Relaxed surfaces of HOCaS3CdIn (R-3m)

Miller indices refer to the conventional cell with roughly a = 3.8 Å, c = 69.9 Å. A slab's termination, or an adsorbate's site, needn't be the most stable one. Unless it was free, the lattice is the bulk crystal's, which may come from another functional.

A (0001) slab (2 Ca, 2 Cd, 2 H, 2 In, 2 O and 6 S atoms), relaxed in r2SCAN:
16
Lattice="3.7852 0 0 -1.8926 3.2781 0 0 0 35.1958" pbc="T T F"
S 0 0 7.339
In 1.893 1.093 8.571
S 0 2.185 10.361
Cd 0 0 11.958
S 1.893 1.093 13.543
Ca 0 2.185 15.267
O 0 0 16.321
H 0 0 17.285
H 1.893 1.093 17.911
O 1.893 1.093 18.875
Ca 0 2.185 19.929
S 0 0 21.653
Cd 1.893 1.093 23.238
S 0 2.185 24.835
In 0 0 26.625
S 1.893 1.093 27.857

A (0001) slab (2 Ca, 2 Cd, 2 H, 2 In, 2 O and 6 S atoms), relaxed in r2SCAN:
16
Lattice="3.7852 0 0 -1.8926 3.2781 0 0 0 37.7691" pbc="T T F"
H 0 0 7.302
O 0 0 8.263
Ca 1.893 1.093 9.307
S 0 2.185 11.032
Cd 0 0 12.618
S 1.893 1.093 14.214
In 0 2.185 16.005
S 0 0 17.237
S 1.893 1.093 20.532
In 0 2.185 21.764
S 0 0 23.555
Cd 1.893 1.093 25.151
S 0 2.185 26.737
Ca 0 0 28.462
O 1.893 1.093 29.506
H 1.893 1.093 30.467

A (0001) slab (4 Ca, 4 Cd, 4 H, 4 In, 4 O and 12 S atoms), relaxed in r2SCAN with the first 18 atoms held:
32
Lattice="3.7852 0 0 -1.8926 3.2781 0 0 0 58.5816" pbc="T T F"
H 0 0 17.28
H 1.893 1.093 17.916
O 1.893 1.093 18.879
Ca 0 2.185 19.915
S 0 0 21.618
Cd 1.893 1.093 23.165
S 0 2.185 24.728
In 0 0 26.49
S 1.893 1.093 27.686
S 0 2.185 30.896
In 0 0 32.092
S 1.893 1.093 33.853
Cd 0 2.185 35.417
S 0 0 36.964
Ca 1.893 1.093 38.667
O 0 2.185 39.702
H 0 2.185 40.665
H 0 0 41.302
S 0 0 7.333
In 1.893 1.093 8.564
S 0 2.185 10.356
Cd 0 0 11.952
S 1.893 1.093 13.537
Ca 0 2.185 15.262
O 0 0 16.315
O 0 0 42.266
Ca 1.893 1.093 43.32
S 0 2.185 45.044
Cd 0 0 46.629
S 1.893 1.093 48.226
In 0 2.185 50.017
S 0 0 51.249
